Relaxed structures: Fm-3m Al(111) on P63/mmc LiNbO2(0001)

2 cells of Al(111) on 2 of LiNbO2(0001), with [10-1] along [2-1-10]; the film is strained by +3.0% and +3.0% in the plane and −2.2% along its normal. The learned potential PET-MAD placed the film on the substrate, for up to three pairs of terminations. DFT then relaxed up to 6 Å on each side of the interface, with the rest of the substrate held and the rest of the film rigid, and the same atoms of each slab alone.

The interface (Al12Li8Nb8O16), relaxed in r2SCAN+rVV10:
44
Lattice="-1.4481 2.5081 0 -4.3442 -2.5081 0 0 0 48" pbc="T T F"
Li -5.748 0.023 7.076
O -1.418 0.852 7.91
O -4.363 0.823 7.983
Nb -2.906 1.666 9.234
Nb -4.331 -0.831 9.296
O -4.328 0.844 10.608
O -1.46 0.829 10.573
Li -2.884 0.005 11.84
Li -1.448 2.502 11.847
O -4.344 -0.836 13.111
O -1.448 -0.836 13.111
Nb -2.896 -1.672 14.435
Nb -1.448 0.836 14.435
O -4.344 -0.836 15.758
O -1.448 -0.836 15.758
Li -2.896 0 17.026
Li 0 0 17.026
O -2.896 -1.672 18.294
O -1.448 0.836 18.294
Nb -4.344 -0.836 19.618
Nb -1.448 -0.836 19.618
O -2.896 -1.672 20.941
O -1.448 0.836 20.941
Li -2.89 0.006 22.212
Li -0.01 -0.003 22.215
O -4.355 -0.84 23.468
O -1.439 -0.828 23.489
Nb -2.903 -1.674 24.773
Nb -1.44 0.844 24.825
O -4.312 -0.814 26.047
O -1.488 -0.856 26.108
Li -2.921 -0.011 27.166
Al -4.514 -0.931 29.689
Al -1.608 -0.926 29.742
Al -3.069 -1.769 31.998
Al -1.615 0.742 32.015
Al -3.063 -0.094 34.227
Al -0.167 -0.094 34.227
Al -4.511 -0.93 36.474
Al -1.615 -0.93 36.474
Al -3.064 -1.768 38.716
Al -1.616 0.741 38.716
Al -3.066 -0.092 40.993
Al -0.17 -0.092 40.993

The strained slab of Fm-3m Al(111) alone (Al12), relaxed in r2SCAN+rVV10:
12
Lattice="-1.4481 2.5081 0 -4.3442 -2.5081 0 0 0 25.6" pbc="T T F"
Al -4.496 -0.92 7.149
Al -1.6 -0.92 7.149
Al -3.059 -1.762 9.454
Al -1.611 0.746 9.454
Al -3.055 -0.088 11.676
Al -0.159 -0.088 11.676
Al -4.503 -0.924 13.923
Al -1.607 -0.924 13.923
Al -3.056 -1.762 16.165
Al -1.608 0.746 16.165
Al -3.058 -0.086 18.442
Al -0.162 -0.086 18.442
